Computed properties of Zn2PbTe4 (I-42m)

Zn2PbTe4 was derived from Zn2GeTe4 (I-42m; itself a constructed crystal) by replacing Ge by Pb.

Method
The geometry is from r2SCAN (VASP, 500 eV cutoff) under symmetry constraints. Values from PBEsol (VASP) and the machine-learned potential PET-OMAD-S follow a separate relaxation.

Computing times, on virtual CPUs of a shared Intel Xeon server
Method | k-points | One run
r2SCAN (VASP) | 9×9×9 | not given
r2SCAN (GPAW) | 9×9×9 | 11 min on 8 CPUs
PBEsol (VASP) | 9×9×9 | not given
r2SCAN+D3(BJ) (GPAW) | 9×9×9 | 11 min on 6 CPUs
HSE06 (VASP) | 5×5×5 | not given
PET-OMAD-S | n/a | under 1 s on 1 CPU
One run is the wall time to compute the 7-atom cell from scratch, at fixed geometry with those k-points, plus any analysis of its bands, orbitals and charges, which differs between methods.

The density of states is a broadened average over interpolated bands, and can be 20% or more from the value at the Fermi level itself.

Structure
data_Zn2PbTe4
_symmetry_space_group_name_H-M 'I-42m'
_symmetry_Int_Tables_number 121
_cell_length_a 6.024
_cell_length_b 6.024
_cell_length_c 12.592
_cell_angle_alpha 90
_cell_angle_beta 90
_cell_angle_gamma 90
loop_
_atom_site_label
_atom_site_fract_x
_atom_site_fract_y
_atom_site_fract_z
Zn1 0 0.5 0.25
Pb1 0 0 0
Te1 0.2882 0.2882 0.1271

Properties
Property | Method and value
Formation energy (eV/atom) | r2SCAN gives −0.331, PBEsol gives −0.198, PET-OMAD-S gives −0.202
Volume per atom (Å³) | r2SCAN gives 32.63, PBEsol gives 30.91, PET-OMAD-S gives 30.84
Bulk modulus (GPa) | PET-OMAD-S gives 34
Density of states at E_F (states/eV per atom) | r2SCAN gives 0.21, PBEsol gives 0.30

It has no band gap in r2SCAN, and the states at the Fermi level are mainly Te p.

Stability
At 0 K, PET-OMAD-S finds no imaginary vibration in a supercell of 56 atoms.